Relaxed structures from a DFT study of an adlayer of acac on Si-terminated NiSi2(111)

They can include metastable forms and reference structures, such as a clean host or a free molecule. Learned potentials proposed many of the starting structures, and made any amorphous part.

A slab (C35H49Ni48O14Si96), relaxed in rev-vdW-DF2 with the first 72 atoms held:
242
Lattice="13.3188 0 0 -6.6594 11.5344 0 0 0 32.5" pbc="T T F"
Si 2.22 0 6
Si 8.879 0 6
Si -1.11 1.922 6
Si 5.549 1.922 6
Si 2.22 3.845 6
Si 8.879 3.845 6
Si -1.11 5.767 6
Si 5.55 5.767 6
Si -4.44 7.69 6
Si 2.22 7.69 6
Si -1.11 9.612 6
Si 5.55 9.612 6
Ni 4.44 0 6.785
Ni 11.099 0 6.785
Ni 1.11 1.922 6.785
Ni 7.769 1.922 6.785
Ni -2.22 3.845 6.785
Ni 4.44 3.845 6.785
Ni 1.11 5.767 6.785
Ni 7.769 5.767 6.785
Ni -2.22 7.69 6.785
Ni 4.44 7.69 6.785
Ni -5.549 9.612 6.785
Ni 1.11 9.612 6.785
Si 0 0 7.57
Si 6.659 0 7.57
Si 3.33 1.922 7.57
Si 9.989 1.922 7.57
Si 0 3.845 7.57
Si 6.659 3.845 7.57
Si -3.33 5.767 7.57
Si 3.33 5.767 7.57
Si 0 7.69 7.57
Si 6.659 7.69 7.57
Si -3.33 9.612 7.57
Si 3.33 9.612 7.57
Si 4.44 0 9.139
Si 11.099 0 9.139
Si 1.11 1.922 9.139
Si 7.769 1.922 9.139
Si -2.22 3.845 9.139
Si 4.44 3.845 9.139
Si 1.11 5.767 9.139
Si 7.769 5.767 9.139
Si -2.22 7.69 9.139
Si 4.44 7.69 9.139
Si -5.549 9.612 9.139
Si 1.11 9.612 9.139
Ni 0 0 9.924
Ni 6.659 0 9.924
Ni 3.33 1.922 9.924
Ni 9.989 1.922 9.924
Ni 0 3.845 9.924
Ni 6.659 3.845 9.924
Ni -3.33 5.767 9.924
Ni 3.33 5.767 9.924
Ni 0 7.69 9.924
Ni 6.659 7.69 9.924
Ni -3.33 9.612 9.924
Ni 3.33 9.612 9.924
Si 2.22 0 10.709
Si 8.879 0 10.709
Si -1.11 1.922 10.709
Si 5.549 1.922 10.709
Si 2.22 3.845 10.709
Si 8.879 3.845 10.709
Si -1.11 5.767 10.709
Si 5.55 5.767 10.709
Si -4.44 7.69 10.709
Si 2.22 7.69 10.709
Si -1.11 9.612 10.709
Si 5.55 9.612 10.709
Si 0.006 0.013 12.296
Si 6.664 0.015 12.299
Si 3.337 1.934 12.296
Si 10.003 1.948 12.298
Si 0.007 3.861 12.294
Si 6.672 3.852 12.293
Si -3.326 5.779 12.296
Si 3.346 5.772 12.293
Si 0.006 7.698 12.294
Si 6.669 7.699 12.297
Si -3.325 9.617 12.301
Si 3.341 9.625 12.301
Ni 2.22 0.007 13.022
Ni 8.887 0.026 13.014
Ni -1.092 1.939 13.04
Ni 5.558 1.932 13.048
Ni 2.22 3.854 13.041
Ni 8.882 3.862 13.042
Ni -1.107 5.78 13.036
Ni -4.438 7.694 13.046
Ni 2.225 7.691 13.038
Ni -1.102 9.617 13.045
Ni 5.563 9.627 13.049
Ni 5.573 5.767 13.051
Si 4.434 0.005 13.849
Si 4.452 7.687 13.833
Si 1.131 9.633 13.83
Si 11.099 0.015 13.855
Si 1.12 1.919 13.879
Si 7.778 1.935 13.887
Si 4.441 3.843 13.854
Si -2.217 3.852 13.86
Si 1.105 5.766 13.872
Si 7.783 5.766 13.925
Si -2.221 7.688 13.882
Si -5.535 9.614 13.888
Si -4.436 11.523 15.45
Si 8.896 0.04 15.453
Si -1.09 1.932 15.493
Si 5.565 1.932 15.504
Si 2.212 3.837 15.465
Si 8.898 3.844 15.498
Si 5.572 5.75 15.476
Si -1.109 5.765 15.471
Si -4.421 7.682 15.488
Si 2.237 7.693 15.454
Si -1.094 9.619 15.476
Si 5.552 9.624 15.498
Ni 4.437 0.002 16.118
Ni 11.088 0.019 16.124
Ni -2.2 3.848 16.128
Ni 4.432 3.838 16.134
Ni 4.449 7.685 16.106
Ni 1.154 9.654 16.088
Ni 1.13 1.893 16.16
Ni 7.781 1.935 16.174
Ni 1.103 5.767 16.164
Ni 7.791 5.753 16.233
Ni -2.196 7.686 16.167
Ni -5.53 9.601 16.173
Si 3.347 5.761 16.875
Si 0.088 7.768 16.917
Si 3.381 1.916 17.034
Si 0.016 3.805 17.002
Si 6.655 3.821 17.039
Si 6.611 7.665 16.988
Si -3.233 9.627 17.025
Si 3.363 9.601 17.015
Si -0.044 11.505 16.966
Si 6.591 11.484 16.985
Si 10.062 1.964 17.061
Si -3.298 5.716 17.065
H 1.964 0.217 18.216
H 8.687 0.288 18.245
H -4.615 8.002 18.248
H -1.064 6.199 18.268
O -0.207 3.521 18.681
O 6.253 3.554 18.699
O 0.345 8.1 18.664
O 3.546 9.732 18.715
O -0.339 11.373 18.746
O 6.353 7.65 18.774
O -2.94 9.661 18.85
O 6.299 11.314 18.771
O 3.58 1.933 18.871
O 10.214 2.101 18.908
O 10.05 5.494 18.893
H 2.512 7.345 19.115
C 1.758 0.555 19.233
C 8.41 0.696 19.217
H 2.239 4.195 19.23
C -4.826 8.389 19.247
H 7.734 5.609 19.304
H 1.332 5.685 19.255
C -1.295 6.608 19.254
H 4.221 7.198 19.506
C 7.13 0.372 19.633
C -0.461 7.654 19.61
C 0.473 0.239 19.674
C 2.722 1.426 19.727
C 9.317 1.619 19.733
C 7.196 8.128 19.669
C -3.823 9.238 19.721
C 6.261 4.237 19.849
C 1.494 4.755 19.821
C -2.491 6.098 19.754
C 0.221 3.998 19.858
C 3.27 7.628 19.857
C 3.369 9.108 19.89
H 4.226 3.891 20.085
H 8.374 4.226 20.143
C 7.532 4.927 20.145
H -1.481 3.155 20.645
C 5.112 4.269 20.591
H -0.923 9.38 20.729
H 3.365 10.989 20.742
H 1.917 4.986 20.802
H 3.014 7.188 20.825
C -0.594 3.727 20.923
C -0.374 8.436 20.873
C -0.1 0.42 21.038
C 6.542 0.619 20.981
C 6.599 8.336 21.018
H 0.677 8.712 21.046
H 5.929 9.212 21.01
C 3.307 9.93 20.984
H 12.191 0.038 21.06
H 5.6 0.065 21.067
H 6.306 1.693 21.091
H 7.513 5.492 21.079
C -3.651 9.721 21.125
H -2.937 10.552 21.149
C 2.875 1.844 21.152
C 9.344 2.077 21.153
C -2.966 6.147 21.166
H 9.396 6.684 21.231
H 5.961 7.469 21.248
H -0.12 1.491 21.299
H 10.105 2.841 21.335
H 2.597 2.898 21.305
H 3.936 1.774 21.432
H 8.363 2.476 21.451
H 10.185 5.122 21.532
H -4.602 10.063 21.552
H -0.77 7.914 21.749
H 7.229 0.327 21.789
H 2.279 1.222 21.827
H 9.534 1.224 21.832
H -2.231 6.608 21.833
H 7.35 8.45 21.807
H -3.278 8.912 21.775
H -6.167 11.445 21.813
C 4.896 4.728 21.948
C -0.58 4.142 22.314
H 0.622 5.947 22.302
O 3.735 4.923 22.353
C 3.045 9.696 22.394
H 3.97 7.736 22.727
H 6.887 4.237 22.765
H 2.209 7.73 22.771
H 1.487 4.537 22.901
C 0.502 5.026 22.895
O -1.528 3.792 23.039
C 6.027 4.893 22.955
H 6.388 5.934 22.97
C 3.096 8.325 23.037
O 2.769 10.679 23.104
H 0.223 5.285 23.923
H 5.615 4.683 23.95
H 3.102 8.456 24.126

A slab (C40H56Ni48O16Si96), relaxed in rev-vdW-DF2 with the first 72 atoms held:
256
Lattice="13.3188 0 0 -6.6594 11.5344 0 0 0 32.5" pbc="T T F"
Si 2.22 0 6
Si 8.879 0 6
Si -1.11 1.922 6
Si 5.549 1.922 6
Si 2.22 3.845 6
Si 8.879 3.845 6
Si -1.11 5.767 6
Si 5.55 5.767 6
Si -4.44 7.69 6
Si 2.22 7.69 6
Si -1.11 9.612 6
Si 5.55 9.612 6
Ni 4.44 0 6.785
Ni 11.099 0 6.785
Ni 1.11 1.922 6.785
Ni 7.769 1.922 6.785
Ni -2.22 3.845 6.785
Ni 4.44 3.845 6.785
Ni 1.11 5.767 6.785
Ni 7.769 5.767 6.785
Ni -2.22 7.69 6.785
Ni 4.44 7.69 6.785
Ni -5.549 9.612 6.785
Ni 1.11 9.612 6.785
Si 0 0 7.57
Si 6.659 0 7.57
Si 3.33 1.922 7.57
Si 9.989 1.922 7.57
Si 0 3.845 7.57
Si 6.659 3.845 7.57
Si -3.33 5.767 7.57
Si 3.33 5.767 7.57
Si 0 7.69 7.57
Si 6.659 7.69 7.57
Si -3.33 9.612 7.57
Si 3.33 9.612 7.57
Si 4.44 0 9.139
Si 11.099 0 9.139
Si 1.11 1.922 9.139
Si 7.769 1.922 9.139
Si -2.22 3.845 9.139
Si 4.44 3.845 9.139
Si 1.11 5.767 9.139
Si 7.769 5.767 9.139
Si -2.22 7.69 9.139
Si 4.44 7.69 9.139
Si -5.549 9.612 9.139
Si 1.11 9.612 9.139
Ni 0 0 9.924
Ni 6.659 0 9.924
Ni 3.33 1.922 9.924
Ni 9.989 1.922 9.924
Ni 0 3.845 9.924
Ni 6.659 3.845 9.924
Ni -3.33 5.767 9.924
Ni 3.33 5.767 9.924
Ni 0 7.69 9.924
Ni 6.659 7.69 9.924
Ni -3.33 9.612 9.924
Ni 3.33 9.612 9.924
Si 2.22 0 10.709
Si 8.879 0 10.709
Si -1.11 1.922 10.709
Si 5.549 1.922 10.709
Si 2.22 3.845 10.709
Si 8.879 3.845 10.709
Si -1.11 5.767 10.709
Si 5.55 5.767 10.709
Si -4.44 7.69 10.709
Si 2.22 7.69 10.709
Si -1.11 9.612 10.709
Si 5.55 9.612 10.709
Si 6.671 0.006 12.297
Si 13.303 0.012 12.294
Si 3.318 1.944 12.305
Si 9.998 1.943 12.295
Si 0 3.865 12.295
Si 6.667 3.877 12.301
Si -3.318 5.784 12.302
Si 3.336 5.783 12.298
Si 0.017 7.69 12.302
Si 6.66 7.71 12.295
Si -3.335 9.612 12.301
Si 3.338 9.606 12.302
Ni 2.194 0.003 13.01
Ni 8.896 0.009 13.015
Ni -1.112 1.941 13.041
Ni 5.559 1.939 13.013
Ni 2.201 3.872 13.044
Ni 8.886 3.868 13.025
Ni 5.559 5.802 13.05
Ni 8.873 7.694 13.049
Ni -1.105 9.612 13.036
Ni -1.093 5.779 13.05
Ni 2.229 7.679 13.061
Ni 5.547 9.623 13.05
Si 4.421 0.009 13.77
Si 7.784 1.927 13.818
Si 4.432 3.866 13.79
Si 1.132 9.614 13.829
Si 11.101 0.007 13.872
Si 1.105 1.935 13.852
Si -2.218 3.861 13.861
Si 7.769 5.764 13.903
Si -2.223 7.679 13.853
Si 4.439 7.701 13.93
Si 7.757 9.607 13.891
Si 1.106 5.78 13.986
Si 5.56 1.948 15.445
Si -4.481 11.526 15.428
Si 8.911 0.008 15.453
Si -1.101 1.947 15.478
Si 8.876 3.823 15.472
Si 2.204 3.864 15.518
Si -1.096 5.769 15.516
Si 5.542 5.792 15.502
Si 2.235 7.689 15.539
Si 8.863 7.665 15.485
Si -1.113 9.606 15.455
Si 5.536 9.623 15.503
Ni 4.396 0.027 16.011
Ni 4.443 3.859 16.027
Ni 11.1 0.032 16.148
Ni 1.113 1.914 16.123
Ni 7.779 1.907 16.079
Ni 11.095 3.845 16.128
Ni -2.222 7.69 16.123
Ni 1.131 9.645 16.085
Ni 7.753 5.721 16.202
Ni 4.437 7.717 16.244
Ni 7.764 9.585 16.18
Ni 1.107 5.768 16.329
Si -0.102 11.507 16.837
Si 3.39 1.969 16.934
Si -3.251 9.674 16.936
Si 6.615 3.766 17.003
Si 9.948 5.683 17.006
Si 0.063 7.838 17.045
Si 6.61 11.511 16.97
Si 10.035 1.951 17.054
Si -0.042 3.761 17.076
Si 3.424 5.713 17.062
Si 6.63 7.616 17.077
Si 3.332 9.685 17.1
H 2.041 0.336 18.11
H 8.308 0.651 18.083
H -4.545 8.112 18.103
H -1.727 6.959 18.16
O 6.256 3.216 18.594
O -0.478 11.331 18.561
O 3.535 2.143 18.721
O -0.463 3.13 18.655
O 3.906 5.382 18.704
O -2.902 9.758 18.715
O 9.977 5.393 18.803
O 3.068 9.949 18.781
O 6.433 11.324 18.764
O 10.061 2.017 18.877
O 6.674 7.277 18.893
O 0.073 8.292 18.853
H 2.78 7.736 19
C 1.886 0.597 19.158
C 8.163 0.749 19.16
H 1.597 6.492 19.157
C -1.633 6.837 19.247
C -4.607 8.29 19.176
H 7.457 5.308 19.392
C 6.955 0.192 19.546
H 1.642 4.301 19.512
H 5.589 9.601 19.487
C 2.735 1.591 19.611
C -3.643 9.175 19.628
C 0.675 0.124 19.653
C 9.17 1.509 19.714
C -2.569 5.941 19.712
C 2.435 6.951 19.688
C 7.576 7.721 19.736
H 8.572 4.028 19.8
C -0.644 7.656 19.755
H 4.781 8.07 19.804
C -0.195 3.358 19.936
C 6.545 3.482 19.87
H 0.3 5.381 19.898
C 3.519 5.972 19.851
C 3.543 9.748 20.026
C 7.61 4.472 20.081
C 4.862 9.112 20.141
C 0.781 4.438 20.183
H 11.83 1.827 20.429
H 5.132 2.107 20.409
H 2.125 7.422 20.62
C 5.865 2.785 20.825
H 1.69 10.251 20.759
C -0.839 2.583 20.865
H 5.115 5.107 20.87
C -0.246 11.409 20.891
H 5.383 0.232 20.992
C 2.773 2.16 20.983
H 3.162 3.186 20.961
C 4.211 5.698 20.995
C -3.379 9.594 21.034
H -0.279 10.315 20.977
H 7.647 4.821 21.113
C -2.74 5.503 21.126
C 2.697 10.003 21.064
C -6.323 11.374 21.07
C 9.342 1.802 21.157
H -2.366 4.471 21.223
H 1.133 4.498 21.212
C 7.322 7.535 21.197
C -0.309 7.832 21.201
H 5.204 9.103 21.177
H -2.305 9.748 21.168
H 7.207 10.309 21.247
H -3.848 10.569 21.234
H 12.596 0.009 21.288
H 9.682 2.831 21.317
H 1.776 2.146 21.435
H 9.524 5.496 21.418
H 6.42 6.949 21.39
H 0.505 8.544 21.372
H 10.115 1.149 21.596
H 3.454 1.592 21.646
H -0.002 6.866 21.63
H 7.009 0.249 21.726
H 8.411 1.628 21.705
H 8.18 7.042 21.675
H 7.206 8.499 21.713
H 0.949 0.408 21.776
H -2.178 6.142 21.814
H -1.184 8.155 21.781
H -3.747 8.868 21.768
C -0.809 2.579 22.316
C 5.921 2.782 22.279
H 1.817 6.133 22.266
C 4.007 6.192 22.351
C 2.818 9.875 22.51
H 7.886 3.587 22.803
H -0.33 4.664 22.807
O 11.92 1.664 22.921
O 5.165 2.001 22.889
H 4.845 10.595 22.868
H 6.521 4.727 23.011
C 2.631 6.382 22.953
H 0.979 3.51 23.133
C 6.831 3.672 23.1
O 4.993 6.367 23.086
C -0.115 3.642 23.151
H 4.597 8.852 23.212
O 1.76 9.811 23.161
H 2.493 7.404 23.332
C 4.135 9.852 23.256
H 2.575 5.711 23.825
H 6.731 3.373 24.15
H -0.452 3.527 24.188
H 3.927 10.077 24.309

A slab (C40H56Ni48O16Si96), relaxed in rev-vdW-DF2 with the first 72 atoms held:
256
Lattice="13.3188 0 0 -6.6594 11.5344 0 0 0 32.5" pbc="T T F"
Si 2.22 0 6
Si 8.879 0 6
Si -1.11 1.922 6
Si 5.549 1.922 6
Si 2.22 3.845 6
Si 8.879 3.845 6
Si -1.11 5.767 6
Si 5.55 5.767 6
Si -4.44 7.69 6
Si 2.22 7.69 6
Si -1.11 9.612 6
Si 5.55 9.612 6
Ni 4.44 0 6.785
Ni 11.099 0 6.785
Ni 1.11 1.922 6.785
Ni 7.769 1.922 6.785
Ni -2.22 3.845 6.785
Ni 4.44 3.845 6.785
Ni 1.11 5.767 6.785
Ni 7.769 5.767 6.785
Ni -2.22 7.69 6.785
Ni 4.44 7.69 6.785
Ni -5.549 9.612 6.785
Ni 1.11 9.612 6.785
Si 0 0 7.57
Si 6.659 0 7.57
Si 3.33 1.922 7.57
Si 9.989 1.922 7.57
Si 0 3.845 7.57
Si 6.659 3.845 7.57
Si -3.33 5.767 7.57
Si 3.33 5.767 7.57
Si 0 7.69 7.57
Si 6.659 7.69 7.57
Si -3.33 9.612 7.57
Si 3.33 9.612 7.57
Si 4.44 0 9.139
Si 11.099 0 9.139
Si 1.11 1.922 9.139
Si 7.769 1.922 9.139
Si -2.22 3.845 9.139
Si 4.44 3.845 9.139
Si 1.11 5.767 9.139
Si 7.769 5.767 9.139
Si -2.22 7.69 9.139
Si 4.44 7.69 9.139
Si -5.549 9.612 9.139
Si 1.11 9.612 9.139
Ni 0 0 9.924
Ni 6.659 0 9.924
Ni 3.33 1.922 9.924
Ni 9.989 1.922 9.924
Ni 0 3.845 9.924
Ni 6.659 3.845 9.924
Ni -3.33 5.767 9.924
Ni 3.33 5.767 9.924
Ni 0 7.69 9.924
Ni 6.659 7.69 9.924
Ni -3.33 9.612 9.924
Ni 3.33 9.612 9.924
Si 2.22 0 10.709
Si 8.879 0 10.709
Si -1.11 1.922 10.709
Si 5.549 1.922 10.709
Si 2.22 3.845 10.709
Si 8.879 3.845 10.709
Si -1.11 5.767 10.709
Si 5.55 5.767 10.709
Si -4.44 7.69 10.709
Si 2.22 7.69 10.709
Si -1.11 9.612 10.709
Si 5.55 9.612 10.709
Si 0.006 0.007 12.289
Si 6.662 0.006 12.296
Si 3.331 1.934 12.292
Si 10.001 1.935 12.299
Si 0.003 3.847 12.296
Si 6.669 3.863 12.298
Si -3.319 5.782 12.307
Si 3.341 5.771 12.302
Si 0.019 7.692 12.302
Si 6.659 7.697 12.299
Si -3.339 9.61 12.294
Si 3.353 9.616 12.307
Ni 2.215 -0.001 13.025
Ni 8.887 0.011 13.014
Ni -1.105 1.916 13.042
Ni 5.559 1.935 13.034
Ni 2.209 3.851 13.041
Ni 8.887 3.859 13.024
Ni -1.084 5.775 13.04
Ni 2.243 7.685 13.043
Ni 8.864 7.695 13.05
Ni -1.119 9.607 13.029
Ni 5.573 9.624 13.043
Ni 5.558 5.775 13.053
Si 4.433 0.002 13.807
Si 7.779 1.927 13.848
Si -2.211 3.845 13.83
Si 4.434 3.851 13.837
Si 1.12 9.613 13.785
Si 1.109 1.916 13.853
Si 1.127 5.771 13.924
Si 7.77 5.755 13.903
Si -2.23 7.672 13.853
Si 4.463 7.699 13.889
Si -5.545 9.615 13.925
Si 4.44 11.525 13.873
Si -4.437 11.528 15.441
Si 5.569 1.946 15.461
Si 12.224 1.889 15.501
Si 2.216 3.84 15.477
Si 8.907 3.821 15.479
Si -1.07 5.76 15.488
Si 5.551 5.767 15.525
Si 2.261 7.699 15.512
Si 8.858 7.666 15.483
Si -1.13 9.586 15.456
Si 5.585 9.632 15.515
Si 2.23 11.528 15.457
Ni 1.089 9.617 16.022
Ni 4.442 0.007 16.066
Ni 1.119 1.893 16.13
Ni 7.804 1.914 16.114
Ni -2.173 3.829 16.081
Ni 4.421 3.853 16.098
Ni -2.233 7.652 16.122
Ni 4.424 11.521 16.145
Ni 7.766 5.711 16.197
Ni 1.155 5.783 16.229
Ni 4.481 7.716 16.17
Ni -5.516 9.611 16.231
Si 3.344 1.908 16.896
Si -0.054 11.495 16.902
Si -0.006 0.011 17.043
Si 10.081 1.96 17.044
Si 0.033 3.809 16.979
Si 6.627 3.759 17.033
Si 9.978 5.649 16.998
Si 0.031 7.77 16.974
Si -3.222 9.643 16.971
Si 3.286 9.605 17.001
Si 3.412 5.781 17.07
Si 6.667 7.633 17.07
H 8.577 0.454 18.12
H -4.34 7.881 18.088
H -1.254 6.151 18.158
O 6.184 3.24 18.592
O -0.27 3.637 18.636
O 2.717 9.56 18.626
O 12.855 0.143 18.705
O 3.938 5.748 18.717
O 0.031 8.112 18.735
O -2.784 9.681 18.744
O -0.331 11.346 18.654
O 9.929 5.273 18.791
O 10.221 2.068 18.866
O 6.687 7.409 18.875
H 2.259 4.064 19.074
H 1.49 6.023 19.108
C -4.47 8.165 19.131
H 2.074 0.205 19.155
C 8.368 0.729 19.151
C -1.442 6.407 19.201
H 5.254 9.816 19.262
H 2.012 2.382 19.427
H 4.764 8.143 19.494
C 7.114 0.315 19.582
H 7.316 5.375 19.591
C -0.678 7.47 19.644
C -3.513 9.05 19.625
C 9.336 1.548 19.697
C -2.589 5.785 19.689
C 7.631 7.838 19.687
C 1.805 3.391 19.809
C 0.335 3.569 19.837
C 0.11 0.226 19.914
C 6.233 3.602 19.893
C 3.452 6.043 19.939
C 4.666 9.152 19.909
C 3.246 9.509 19.861
H 8.319 4 19.951
C 2.005 6.351 20.019
C 1.462 0.257 20.063
H 1.896 7.44 20.087
H 4.419 2.627 20.216
C 7.375 4.483 20.231
H -1.584 3.528 20.512
H 1.335 9.765 20.535
H 11.425 0.084 20.611
H 5.385 5.944 20.637
C 5.235 3.166 20.701
H 2.301 3.497 20.781
C 6.548 0.368 20.949
H 5.458 0.466 20.903
C -0.557 3.583 20.875
H 1.53 5.888 20.891
H 5.056 9.152 20.924
C 2.359 9.677 20.887
C 12.419 0.285 21.018
C 4.36 6.113 20.954
C -0.554 7.995 21.029
H -0.697 9.08 21.044
O 3.445 0.777 21.117
C 9.457 1.861 21.149
C -3.014 5.646 21.11
C 7.307 7.996 21.131
C -3.291 9.358 21.061
H -2.495 10.093 21.188
C 2.235 0.555 21.257
H 10 4.61 21.307
H 7.394 4.787 21.282
H 9.425 6.274 21.308
H 7.11 9.06 21.35
H 10.396 2.359 21.411
H 6.436 7.417 21.446
H 0.462 7.827 21.404
H 6.966 1.197 21.526
H 12.399 1.273 21.489
H 8.632 2.513 21.469
H -4.21 9.774 21.489
H 0.15 10.99 21.518
H -3.079 8.444 21.63
H 9.366 0.938 21.74
H -1.244 7.523 21.73
H -2.213 5.883 21.814
H 8.147 7.699 21.769
H 5.981 11.087 21.803
C 5.05 3.351 22.14
C -0.484 3.554 22.323
C 2.453 9.742 22.337
C 4.254 6.458 22.358
O 3.905 3.31 22.612
H 1.694 3.749 22.607
H 2.1 6.887 22.558
C 1.656 0.58 22.657
H 0.816 1.278 22.752
H 7.151 3.105 22.763
H 4.516 9.126 22.808
O -1.527 3.272 22.946
H -5.387 11.122 22.948
O 5.315 6.635 22.993
O 1.384 9.784 22.974
H 4.161 10.862 22.995
C 6.206 3.547 23.102
C 0.739 3.946 23.103
C 2.968 6.554 23.135
C 3.748 9.848 23.113
H 2.454 0.88 23.345
H 6.356 4.626 23.272
H 0.663 5.029 23.291
H 2.769 5.546 23.527
H 3.12 7.221 23.991
H 5.92 3.102 24.064
H 0.72 3.45 24.083
H 3.52 9.699 24.175
